Relaxed structures: In0.25Al0.75N/AlN on Al0.75Ga0.25N(10−10)

Each layer is strained to the substrate's lattice, and an alloy is one quasirandom cell.

Bulk AlN, strained in its (10-10) plane (AlN), relaxed in r2SCAN+rVV10:
{"group": "Cmc2_1", "cell": {"a": 3.122, "b": 5.347, "c": 5.023}, "sites": [["Al", "4a", 0, 0.333, 0.2525], ["N", "4a", 0, 0.3323, 0.8725]]}

A superlattice of the two layers (56 Al, 8 In and 64 N atoms), relaxed in r2SCAN:
128
Lattice="10.046 0 0 0 6.244 0 0 0 22.0374" pbc="T T T"
N 5.637 4.805 0.822
N 5.646 1.442 0.864
Al 3.767 1.574 0.908
N 0.609 1.701 0.857
N 0.61 4.539 0.853
Al 3.765 4.67 0.898
Al 8.798 1.58 0.961
Al 8.8 4.658 0.955
N 3.27 6.242 1.716
Al 6.325 6.224 1.81
Al 1.244 3.122 1.883
N 3.172 3.123 1.907
In 6.254 3.143 1.908
In 1.189 6.241 1.898
N 8.257 6.239 1.901
N 8.366 3.12 1.968
N 5.894 6.107 3.627
In 3.779 6.218 3.741
N 0.719 3.128 3.751
Al 3.636 3.138 3.808
Al 8.888 3.128 3.785
N 5.49 3.271 3.834
Al 8.778 6.217 3.788
N 0.614 6.226 3.912
Al 1.203 1.557 4.748
In 6.306 1.59 4.734
N 8.414 1.571 4.744
N 8.212 4.645 4.737
Al 6.316 4.661 4.711
N 3.089 1.651 4.811
N 3.061 4.586 4.835
Al 1.21 4.675 4.759
N 0.649 1.441 6.532
N 5.666 4.583 6.483
N 0.588 4.805 6.512
Al 8.849 1.54 6.593
Al 3.708 1.566 6.595
Al 3.766 4.674 6.567
Al 8.786 4.691 6.573
N 5.562 1.675 6.662
N 3.26 3.139 7.437
Al 6.315 3.125 7.506
N 8.247 3.113 7.532
Al 1.245 6.233 7.528
In 1.186 3.14 7.607
N 3.166 6.227 7.567
In 6.245 6.237 7.638
N 8.359 6.242 7.574
N 5.893 3.023 9.324
N 0.707 0.004 9.39
Al 8.877 0.008 9.399
In 3.776 3.102 9.449
Al 8.758 3.1 9.43
Al 3.621 0.013 9.468
N 5.478 0.147 9.567
N 0.595 3.106 9.625
Al 1.189 1.528 10.432
N 8.202 1.519 10.353
Al 6.303 1.566 10.401
Al 1.184 4.704 10.427
N 8.406 4.706 10.362
N 3.043 1.449 10.497
In 6.299 4.718 10.478
N 3.074 4.791 10.489
N 0.597 1.543 12.226
Al 3.73 1.544 12.233
N 5.659 1.584 12.204
Al 8.752 1.552 12.186
N 0.652 4.697 12.246
Al 8.816 4.689 12.212
Al 3.679 4.704 12.274
N 5.562 4.686 12.431
Al 1.228 0.012 13.136
Al 1.221 3.108 13.109
N 3.121 3.106 13.119
N 8.156 3.127 13.079
N 8.146 6.239 13.091
N 3.124 0.021 13.164
Al 6.237 0.027 13.16
Al 6.243 3.115 13.164
N 0.614 0.002 14.916
Al 3.739 0.008 14.936
N 5.649 0.02 14.946
Al 8.756 0.001 14.899
N 0.621 3.12 14.903
Al 3.733 3.118 14.915
N 5.646 3.11 14.943
Al 8.761 3.122 14.894
Al 1.223 1.561 15.8
N 3.13 1.565 15.812
Al 6.256 1.567 15.826
N 8.163 1.564 15.793
Al 1.226 4.684 15.794
N 3.136 4.682 15.801
Al 6.25 4.684 15.805
N 8.159 4.682 15.79
N 0.627 1.558 17.589
Al 3.742 1.561 17.597
N 5.652 1.564 17.603
Al 8.769 1.562 17.593
N 0.628 4.686 17.584
Al 3.743 4.685 17.593
N 5.654 4.683 17.593
Al 8.767 4.683 17.59
Al 1.23 0 18.483
N 3.138 0 18.483
Al 6.26 0.001 18.469
N 8.172 0 18.49
Al 1.234 3.122 18.461
N 3.144 3.124 18.473
Al 6.257 3.123 18.482
N 8.164 3.123 18.485
N 5.656 0.003 20.237
N 0.628 3.12 20.232
N 0.637 0 20.285
Al 3.748 0 20.277
Al 8.776 0 20.295
Al 3.752 3.122 20.259
N 5.661 3.12 20.273
Al 8.773 3.12 20.283
Al 6.263 1.544 21.142
Al 1.241 1.586 21.143
Al 1.239 4.657 21.14
Al 6.266 4.699 21.124
N 3.148 1.575 21.157
N 8.168 1.564 21.198
N 3.142 4.669 21.151
N 8.171 4.678 21.193
